Relaxed structures: Fm-3m MgS(100) on R-3m NaInS2(10-14)

9 cells of MgS(100) on 4 of NaInS2(10-14), with [01-1] along [4-40-1]; the film is strained by +1.7% and −2.0% in the plane and +0.4% along its normal. The learned potential PET-MAD placed the film on the substrate, for up to three pairs of terminations. DFT then relaxed up to 6 Å on each side of the interface, with the rest of the substrate held and the rest of the film rigid, and the same atoms of each slab alone.

The interface (28 In, 63 Mg, 28 Na and 119 S atoms), relaxed in r2SCAN+rVV10:
238
Lattice="7.6152 7.9018 0 -7.6152 7.9018 0 0 0 50.4" pbc="T T F"
S -5.707 6.941 7.36
S -1.899 6.941 7.36
S 1.908 6.941 7.36
S 5.716 6.941 7.36
Na -3.805 4.764 7.521
Na 0.003 4.764 7.521
Na 3.811 4.764 7.521
Na 0.003 12.666 7.521
S -1.905 2.556 7.659
S 1.902 2.556 7.659
S -1.905 10.458 7.659
S 1.902 10.458 7.659
In 0.003 0.693 7.796
In -3.805 8.595 7.796
In 0.003 8.595 7.796
In 3.81 8.595 7.796
S 0 0.837 10.331
In -1.904 2.686 10.309
In 1.904 2.686 10.309
Na -5.711 6.601 10.269
Na -1.904 6.601 10.269
Na 1.904 6.601 10.269
Na 5.711 6.601 10.269
S -3.807 8.739 10.331
S 0 8.739 10.331
S 3.808 8.739 10.331
In -1.904 10.588 10.309
In 1.904 10.588 10.309
S -3.808 4.488 10.4
S 0 4.488 10.4
S 3.808 4.488 10.4
S 0 12.389 10.4
S -1.904 2.686 12.968
S 1.904 2.686 12.968
S -1.904 10.588 12.968
S 1.904 10.588 12.968
Na 0 0.563 13.066
In -3.808 4.514 13.066
In 0 4.514 13.066
In 3.808 4.514 13.066
Na -3.808 8.465 13.066
Na 0 8.465 13.066
Na 3.808 8.465 13.066
In 0 12.416 13.066
S -5.711 6.342 13.165
S -1.904 6.342 13.165
S 1.904 6.342 13.165
S 5.711 6.342 13.165
S -3.808 4.521 15.707
S 0 4.521 15.707
S 3.808 4.521 15.707
S 0 12.422 15.707
Na -1.904 2.398 15.806
Na 1.904 2.398 15.806
In -5.711 6.349 15.806
In -1.904 6.348 15.806
In 1.904 6.348 15.806
In 5.711 6.349 15.806
Na -1.904 10.299 15.806
Na 1.904 10.299 15.806
S 0 0.275 15.905
S -3.808 8.176 15.905
S 0 8.176 15.905
S 3.808 8.176 15.905
S -5.711 6.355 18.447
S -1.904 6.355 18.447
S 1.904 6.355 18.447
S 5.711 6.355 18.447
In 0 0.281 18.546
Na -3.808 4.232 18.546
Na 0 4.232 18.546
Na 3.808 4.232 18.546
In -3.808 8.183 18.546
In 0 8.183 18.546
In 3.808 8.183 18.546
Na 0 12.134 18.546
S -1.904 2.109 18.645
S 1.904 2.109 18.645
S -1.904 10.011 18.645
S 1.904 10.011 18.645
S -0.002 0.32 21.195
S -3.793 8.209 21.22
S 0 8.19 21.239
S 3.79 8.207 21.223
In -1.902 2.106 21.295
In 1.898 2.105 21.295
S -3.791 3.966 21.273
S -0.002 4.026 21.336
S 3.786 3.97 21.275
Na -5.728 6.103 21.287
Na -1.928 6.101 21.343
Na 1.921 6.1 21.336
Na 5.727 6.102 21.292
In -1.908 10.016 21.289
In 1.904 10.017 21.289
S -0.002 11.826 21.261
In -3.844 4.068 23.805
In 3.836 4.067 23.806
In -0.002 11.984 23.819
S -1.915 2.212 23.907
S 1.907 2.214 23.905
In -0.008 4.039 23.865
S -1.9 10.144 23.954
S 1.896 10.145 23.96
S 1.88 13.683 24.05
Na 0.001 7.898 24.074
S -1.886 13.679 24.062
Na 3.736 7.946 24.199
Na -3.744 7.953 24.217
Na -0.007 0.066 24.278
S -1.964 5.689 24.433
S 1.949 5.685 24.447
Mg -2.547 5.692 27.246
Mg 2.45 5.691 27.228
S -0.051 0.425 27.254
S -2.595 8.355 27.275
S 2.492 8.357 27.279
S -0.051 10.999 27.281
S 2.487 3.047 27.356
S -2.59 3.051 27.351
S -5.106 5.712 27.442
S -0.048 5.717 27.447
S 5.002 5.712 27.44
Mg -2.585 10.981 27.51
Mg 2.482 10.981 27.505
Mg -0.054 13.606 27.499
Mg -0.052 3.076 27.568
Mg -5.134 8.335 27.575
Mg -0.052 8.349 27.596
Mg 5.031 8.337 27.577
Mg -0.051 0.426 29.995
S -0.053 3.044 30.04
Mg -2.601 3.118 29.964
Mg 2.496 3.119 29.964
Mg -5.1 5.7 29.982
S -2.577 5.718 30.005
Mg -0.05 5.706 29.992
S 2.475 5.718 30.007
Mg 4.995 5.701 29.982
Mg -2.599 8.31 29.962
Mg 2.494 8.309 29.96
S -5.135 8.358 30.045
S -0.052 8.375 30.041
S 5.033 8.359 30.045
S -2.58 10.951 30.025
Mg -0.051 11.006 29.977
S 2.477 10.952 30.024
S -0.053 13.62 30.026
S -0.052 0.443 32.614
S -2.59 3.077 32.614
Mg -0.052 3.077 32.614
S 2.487 3.077 32.614
S -5.129 5.711 32.614
Mg -2.59 5.711 32.614
S -0.052 5.711 32.614
Mg 2.487 5.711 32.614
S 5.025 5.711 32.614
Mg -5.129 8.345 32.614
S -2.59 8.345 32.614
Mg -0.052 8.345 32.614
S 2.487 8.345 32.614
Mg 5.025 8.345 32.614
Mg -2.59 10.979 32.614
S -0.052 10.979 32.614
Mg 2.487 10.979 32.614
Mg -0.052 13.612 32.614
Mg -0.052 0.443 35.213
Mg -2.59 3.077 35.213
S -0.052 3.077 35.213
Mg 2.487 3.077 35.213
Mg -5.129 5.711 35.213
S -2.59 5.711 35.213
Mg -0.052 5.711 35.213
S 2.487 5.711 35.213
Mg 5.025 5.711 35.213
S -5.129 8.345 35.213
Mg -2.59 8.345 35.213
S -0.052 8.345 35.213
Mg 2.487 8.345 35.213
S 5.025 8.345 35.213
S -2.59 10.979 35.213
Mg -0.052 10.979 35.213
S 2.487 10.979 35.213
S -0.052 13.612 35.213
S -0.052 0.443 37.812
S -2.59 3.077 37.812
Mg -0.052 3.077 37.812
S 2.487 3.077 37.812
S -5.129 5.711 37.812
Mg -2.59 5.711 37.812
S -0.052 5.711 37.812
Mg 2.487 5.711 37.812
S 5.025 5.711 37.812
Mg -5.129 8.345 37.812
S -2.59 8.345 37.812
Mg -0.052 8.345 37.812
S 2.487 8.345 37.812
Mg 5.025 8.345 37.812
Mg -2.59 10.979 37.812
S -0.052 10.979 37.812
Mg 2.487 10.979 37.812
Mg -0.052 13.612 37.812
S -0.052 3.073 40.379
S -2.59 5.707 40.379
S 2.486 5.707 40.379
S -5.129 8.341 40.379
S -0.052 8.341 40.379
S 5.025 8.341 40.379
S -2.591 10.975 40.379
S 2.486 10.975 40.379
S -0.052 13.609 40.379
Mg -0.052 0.443 40.459
Mg -2.591 3.077 40.459
Mg 2.486 3.077 40.459
Mg -5.129 5.711 40.459
Mg -0.052 5.711 40.459
Mg 5.025 5.711 40.459
Mg -2.591 8.345 40.459
Mg 2.486 8.345 40.459
Mg -0.052 10.979 40.459
Mg -0.054 3.077 42.888
Mg -2.592 5.711 42.888
Mg 2.485 5.711 42.888
Mg -5.13 8.345 42.888
Mg -0.054 8.345 42.888
Mg 5.023 8.345 42.888
Mg -2.592 10.979 42.888
Mg 2.485 10.979 42.888
Mg -0.054 13.613 42.888
S -0.053 0.44 43.074
S -2.591 3.074 43.074
S 2.486 3.074 43.074
S -5.129 5.708 43.074
S -0.053 5.708 43.074
S 5.024 5.708 43.074
S -2.591 8.341 43.074
S 2.486 8.341 43.074
S -0.053 10.976 43.074

The strained slab of Fm-3m MgS(100) alone (63 Mg and 63 S atoms), relaxed in r2SCAN+rVV10:
126
Lattice="7.6152 7.9018 0 -7.6152 7.9018 0 0 0 28.8" pbc="T T F"
S -0.055 0.451 6.524
S -2.594 3.085 6.524
S 2.483 3.085 6.524
S -5.132 5.719 6.524
S -0.055 5.719 6.524
S 5.022 5.719 6.524
S -2.594 8.353 6.524
S 2.483 8.353 6.524
S -0.055 10.987 6.524
Mg -0.055 3.086 6.714
Mg -2.594 5.72 6.714
Mg 2.483 5.72 6.714
Mg -5.132 8.354 6.714
Mg -0.055 8.354 6.714
Mg 5.021 8.354 6.714
Mg -2.594 10.988 6.714
Mg 2.483 10.988 6.714
Mg -0.055 13.622 6.714
Mg -0.055 0.453 9.154
Mg -2.593 3.087 9.154
S -0.055 3.087 9.22
Mg 2.484 3.087 9.154
Mg -5.131 5.721 9.154
S -2.593 5.721 9.22
Mg -0.055 5.721 9.154
S 2.484 5.721 9.22
Mg 5.022 5.721 9.154
S -5.131 8.355 9.22
Mg -2.593 8.355 9.154
S -0.055 8.355 9.22
Mg 2.484 8.355 9.154
S 5.022 8.355 9.22
S -2.593 10.989 9.22
Mg -0.055 10.989 9.154
S 2.484 10.989 9.22
S -0.055 13.623 9.22
S -0.054 0.456 11.801
S -2.592 3.09 11.801
Mg -0.054 3.09 11.801
S 2.485 3.09 11.801
S -5.131 5.724 11.801
Mg -2.592 5.724 11.801
S -0.054 5.724 11.801
Mg 2.485 5.724 11.801
S 5.023 5.724 11.801
Mg -5.131 8.358 11.801
S -2.592 8.358 11.801
Mg -0.054 8.358 11.801
S 2.485 8.358 11.801
Mg 5.023 8.358 11.801
Mg -2.592 10.992 11.801
S -0.054 10.992 11.801
Mg 2.485 10.992 11.801
Mg -0.054 13.626 11.801
Mg -0.054 0.456 14.4
Mg -2.592 3.09 14.4
S -0.054 3.09 14.4
Mg 2.485 3.09 14.4
Mg -5.131 5.724 14.4
S -2.592 5.724 14.4
Mg -0.054 5.724 14.4
S 2.485 5.724 14.4
Mg 5.023 5.724 14.4
S -5.131 8.358 14.4
Mg -2.592 8.358 14.4
S -0.054 8.358 14.4
Mg 2.485 8.358 14.4
S 5.023 8.358 14.4
S -2.592 10.992 14.4
Mg -0.054 10.992 14.4
S 2.485 10.992 14.4
S -0.054 13.626 14.4
S -0.054 0.456 16.999
S -2.592 3.09 16.999
Mg -0.054 3.09 16.999
S 2.485 3.09 16.999
S -5.131 5.724 16.999
Mg -2.592 5.724 16.999
S -0.054 5.724 16.999
Mg 2.485 5.724 16.999
S 5.023 5.724 16.999
Mg -5.131 8.358 16.999
S -2.592 8.358 16.999
Mg -0.054 8.358 16.999
S 2.485 8.358 16.999
Mg 5.023 8.358 16.999
Mg -2.592 10.992 16.999
S -0.054 10.992 16.999
Mg 2.485 10.992 16.999
Mg -0.054 13.626 16.999
Mg -0.054 0.456 19.646
Mg -2.593 3.09 19.646
S -0.054 3.087 19.566
Mg 2.484 3.09 19.646
Mg -5.131 5.724 19.646
S -2.592 5.721 19.566
Mg -0.054 5.724 19.646
S 2.484 5.721 19.566
Mg 5.023 5.724 19.646
S -5.131 8.355 19.566
Mg -2.593 8.358 19.646
S -0.054 8.355 19.566
Mg 2.484 8.358 19.646
S 5.023 8.355 19.566
S -2.592 10.989 19.566
Mg -0.054 10.992 19.646
S 2.484 10.989 19.566
S -0.054 13.623 19.566
Mg -0.056 3.091 22.076
Mg -2.594 5.724 22.076
Mg 2.483 5.724 22.076
Mg -5.132 8.358 22.076
Mg -0.056 8.358 22.076
Mg 5.021 8.358 22.076
Mg -2.594 10.992 22.076
Mg 2.483 10.992 22.076
Mg -0.056 13.626 22.076
S -0.055 0.453 22.261
S -2.593 3.087 22.261
S 2.484 3.087 22.261
S -5.131 5.721 22.261
S -0.055 5.721 22.261
S 5.022 5.721 22.261
S -2.593 8.355 22.261
S 2.484 8.355 22.261
S -0.055 10.989 22.261
